Relaxed crystal structures

BrCl (Cmcm), relaxed in r2SCAN+D4:
{"group": "Cmcm", "cell": {"a": 6.523, "b": 4.658, "c": 7.706}, "sites": [["Br", "4a", 0, 0, 0], ["Cl", "4c", 0, 0.3066, 0.25]]}

SbBr3Cl2 (P63/mmc), relaxed in r2SCAN+D4:
{"group": "P6_3/mmc", "cell": {"a": 7.826, "c": 7.959}, "sites": [["Sb", "2c", "1/3", "2/3", 0.25], ["Br", "6h", 0.1513, 0.3026, 0.25], ["Cl", "4f", "1/3", "2/3", 0.5488]]}

AsBr3Cl2 (P63/mmc), relaxed in r2SCAN+D4:
{"group": "P6_3/mmc", "cell": {"a": 7.544, "c": 7.675}, "sites": [["As", "2c", "1/3", "2/3", 0.25], ["Br", "6h", 0.1556, 0.3112, 0.25], ["Cl", "4f", "1/3", "2/3", 0.5441]]}

SbBr4Cl (Cmcm), relaxed in r2SCAN+D4:
{"group": "Cmcm", "cell": {"a": 7.831, "b": 13.186, "c": 8.383}, "sites": [["Sb", "4c", 0, 0.3344, 0.25], ["Cl", "4c", 0, 0.1575, 0.25], ["Br", "8g", 0.2745, 0.428, 0.25], ["Br", "8f", 0, 0.3314, 0.5525]]}

SbBr4Cl (C2/m), relaxed in r2SCAN+D4:
{"group": "C2/m", "cell": {"a": 13.307, "b": 11.079, "c": 6.557, "beta": 112.9}, "sites": [["Sb", "4g", 0, 0.1839, 0], ["Cl", "4i", 0.1083, 0, 0.2456], ["Br", "8j", 0.1235, 0.3286, 0.2809], ["Br", "8j", 0.1265, 0.1667, 0.8028]]}

SbBr4Cl (P-1), relaxed in r2SCAN+D4:
{"group": "P-1", "cell": {"a": 7.342, "b": 9.74, "c": 6.578, "alpha": 88.23, "beta": 119.93, "gamma": 109.19}, "sites": [["Sb", "2i", 0.2208, 0.2229, 0.1197], ["Br", "2i", 0.1964, 0.9544, 0.9454], ["Br", "2i", 0.5971, 0.3393, 0.1535], ["Cl", "2i", 0.1868, 0.4272, 0.2566], ["Br", "2i", 0.3892, 0.1505, 0.5236], ["Br", "2i", 0.0043, 0.2574, 0.6952]]}

SbBr4Cl (Pmmn), relaxed in r2SCAN+D4:
{"group": "Pmmn", "origin": 2, "cell": {"a": 7.74, "b": 8.372, "c": 6.623}, "sites": [["Sb", "2a", 0.25, 0.25, 0.8335], ["Cl", "2a", 0.25, 0.25, 0.1847], ["Br", "4f", 0.5226, 0.25, 0.6372], ["Br", "4e", 0.25, 0.5538, 0.8419]]}

SbBr4Cl (P-1), relaxed in r2SCAN+D4:
{"group": "P-1", "cell": {"a": 7.767, "b": 7.602, "c": 8.383, "alpha": 84.65, "beta": 86.31, "gamma": 120.73}, "sites": [["Sb", "2i", 0.6693, 0.3482, 0.2451], ["Cl", "2i", 0.8447, 0.1756, 0.2698], ["Br", "2i", 0.8391, 0.7308, 0.1751], ["Br", "2i", 0.2957, 0.1296, 0.2901], ["Br", "2i", 0.6835, 0.3849, 0.5425], ["Br", "2i", 0.6721, 0.3158, 0.9462]]}

Te6Br2Cl2 (P-1), relaxed in r2SCAN+D4:
{"group": "P-1", "cell": {"a": 7.258, "b": 8.783, "c": 7.449, "alpha": 127.26, "beta": 78.62, "gamma": 110.45}, "sites": [["Te", "2i", 0.3631, 0.2756, 0.119], ["Te", "2i", 0.0186, 0.2718, 0.9692], ["Te", "2i", 0.2522, 0.8447, 0.8104], ["Cl", "2i", 0.2038, 0.2886, 0.4534], ["Br", "2i", 0.5533, 0.2479, 0.7534]]}

Te6Br2Cl2 (P-1), relaxed in r2SCAN+rVV10:
{"group": "P-1", "cell": {"a": 6.855, "b": 7.248, "c": 7.117, "alpha": 99.59, "beta": 101.8, "gamma": 109.12}, "sites": [["Te", "2i", 0.1322, 0.4321, 0.2733], ["Te", "2i", 0.2468, 0.113, 0.4275], ["Te", "2i", 0.3139, 0.7316, 0.6179], ["Cl", "2i", 0.2314, 0.9143, 0.0814], ["Br", "2i", 0.3085, 0.2967, 0.7977]]}

Se6Br2Cl2 (P-1), relaxed in r2SCAN+rVV10:
{"group": "P-1", "cell": {"a": 6.864, "b": 6.532, "c": 7.416, "alpha": 108.97, "beta": 94.28, "gamma": 114.14}, "sites": [["Se", "2i", 0.1842, 0.3808, 0.2966], ["Se", "2i", 0.2558, 0.0842, 0.4097], ["Se", "2i", 0.3389, 0.7224, 0.5723], ["Cl", "2i", 0.2479, 0.8677, 0.078], ["Br", "2i", 0.2806, 0.2934, 0.7643]]}

Se6Br3Cl (P1), relaxed in r2SCAN+D4:
{"group": "P1", "cell": {"a": 7.021, "b": 6.599, "c": 7.643, "alpha": 109.32, "beta": 94.34, "gamma": 115.08}, "sites": [["Se", "1a", 0.188, 0.382, 0.3], ["Se", "1a", 0.8111, 0.6323, 0.6994], ["Se", "1a", 0.2549, 0.0886, 0.411], ["Se", "1a", 0.7442, 0.9261, 0.5918], ["Se", "1a", 0.3426, 0.7266, 0.568], ["Se", "1a", 0.6546, 0.2867, 0.4313], ["Br", "1a", 0.2436, 0.8514, 0.0695], ["Cl", "1a", 0.757, 0.1388, 0.9167], ["Br", "1a", 0.2818, 0.2988, 0.7584], ["Br", "1a", 0.7193, 0.7171, 0.2461]]}

Se6Br3Cl (P1), relaxed in r2SCAN+D4:
{"group": "P1", "cell": {"a": 6.541, "b": 6.556, "c": 7.263, "alpha": 96.25, "beta": 72.26, "gamma": 85.83}, "sites": [["Se", "1a", 0.236, 0.234, 0.996], ["Se", "1a", 0.7401, 0.7409, -0.0096], ["Se", "1a", 0.9046, 0.2573, 0.8777], ["Se", "1a", 0.0713, 0.7184, 0.1073], ["Se", "1a", 0.3159, 0.846, 0.8722], ["Se", "1a", 0.6616, 0.1271, 0.1122], ["Br", "1a", 0.0452, 0.2102, 0.3393], ["Br", "1a", 0.9313, 0.7642, 0.6482], ["Br", "1a", 0.4596, 0.2931, 0.6523], ["Cl", "1a", 0.5349, 0.6994, 0.3198]]}

Se6Br3Cl (P1), relaxed in r2SCAN+D4:
{"group": "P1", "cell": {"a": 6.626, "b": 7.488, "c": 6.671, "alpha": 73.19, "beta": 107.92, "gamma": 83.6}, "sites": [["Se", "1a", 0.964, 0.339, 0.797], ["Se", "1a", -0.0216, 0.693, 0.1643], ["Se", "1a", 0.6531, 0.2026, 0.8717], ["Se", "1a", 0.2872, 0.8288, 0.084], ["Se", "1a", 0.1371, 1.0501, 0.7415], ["Se", "1a", 0.8024, -0.016, 0.2155], ["Br", "1a", 0.2083, 0.2635, 0.1856], ["Br", "1a", 0.7314, 0.7642, 0.7762], ["Br", "1a", 0.706, 0.4162, 0.3835], ["Cl", "1a", 0.2173, 0.6229, 0.5539]]}

SbBr4Cl (P-1), relaxed in r2SCAN+D4:
{"group": "P-1", "cell": {"a": 10.132, "b": 6.548, "c": 6.521, "alpha": 102.57, "beta": 109.28, "gamma": 70.94}, "sites": [["Sb", "2i", 0.2203, 0.891, 0.0062], ["Br", "2i", 0.0394, 0.851, 0.2278], ["Br", "2i", 0.4314, 0.6536, 0.2542], ["Cl", "2i", 0.3349, 0.959, 0.7801], ["Br", "2i", 0.2468, 0.2302, 0.2665], ["Br", "2i", 0.1564, 0.5705, 0.7405]]}

SbBr4Cl (P-1), relaxed in r2SCAN+D4:
{"group": "P-1", "cell": {"a": 9.988, "b": 6.575, "c": 7.676, "alpha": 75.18, "beta": 53.84, "gamma": 71.5}, "sites": [["Sb", "2i", 0.2253, 0.8918, -0.0064], ["Br", "2i", 0.8959, 0.8124, 0.2359], ["Br", "2i", 0.2779, 0.6086, 0.2482], ["Cl", "2i", 0.4876, 0.9928, 0.7633], ["Br", "2i", 0.1028, 0.1839, 0.2351], ["Br", "2i", 0.3123, 0.6218, 0.7448]]}
